Relaxed point defects in BaWO4 (I41/a)

Each is one defect in a periodic cell, named by the atoms that it adds and removes. Nearby atoms may have rearranged, and its site needn't be the most stable one. Unless it was free, the lattice is the bulk crystal's, which may come from another functional.

One O vacancy (Ba10O39W10), relaxed in r2SCAN+U:
59
Lattice="8.4765 2.8255 -6.3275 -2.8255 8.4765 -6.3275 -2.8255 8.4765 6.3275" pbc="T T T"
O 5.116 11.216 -10.255
O 6.392 8.319 -10.056
O 3.526 8.363 -8.893
O 2.145 11.446 -8.92
O 3.48 14.087 -8.826
Ba 0.014 9.914 -7.937
Ba 5.66 9.883 -7.925
W 2.814 12.736 -7.88
O 4.109 6.348 -6.904
O 1.5 7.781 -6.901
O 4.137 12.013 -6.922
O 1.499 13.397 -6.873
O 7.234 4.96 -5.865
O 4.111 9.15 -5.772
O 4.13 14.821 -5.758
O 1.507 10.567 -5.749
O 1.548 16.255 -5.737
W 2.835 4.243 -4.756
Ba 5.678 7.035 -4.769
W 2.824 9.864 -4.764
Ba -0.012 7.046 -4.707
W -2.907 9.941 -4.688
Ba -0.006 12.705 -4.731
W 2.839 15.523 -4.745
O 3.547 5.537 -3.755
O 2.129 8.566 -3.755
O 3.554 11.162 -3.782
O 2.12 14.222 -3.76
O -1.99 11.148 -3.739
O 0.733 5.533 -2.598
O -0.67 8.56 -2.553
O 4.99 8.566 -2.609
O 0.762 11.162 -2.58
O -0.718 14.252 -2.568
W 0.02 4.235 -1.597
Ba 2.848 7.064 -1.58
W 0.022 9.884 -1.578
W 5.645 9.891 -1.61
Ba -2.815 12.709 -1.593
Ba 2.84 12.713 -1.607
W -0.015 15.547 -1.564
O 4.303 10.561 -0.655
O 1.34 3.53 -0.623
O -1.267 4.961 -0.595
O 1.307 9.173 -0.564
O -1.28 10.61 -0.592
O -4.357 14.906 -0.56
O 1.313 6.361 0.584
O -1.295 7.773 0.585
O 1.309 12.017 0.571
O -1.304 13.432 0.591
W 0.01 7.067 1.578
Ba -2.81 9.889 1.567
Ba 2.847 9.887 1.57
O -0.696 5.764 2.573
O 0.709 8.369 2.582
O -0.685 11.41 2.569
O -3.519 11.422 3.724
O -2.118 8.394 3.757
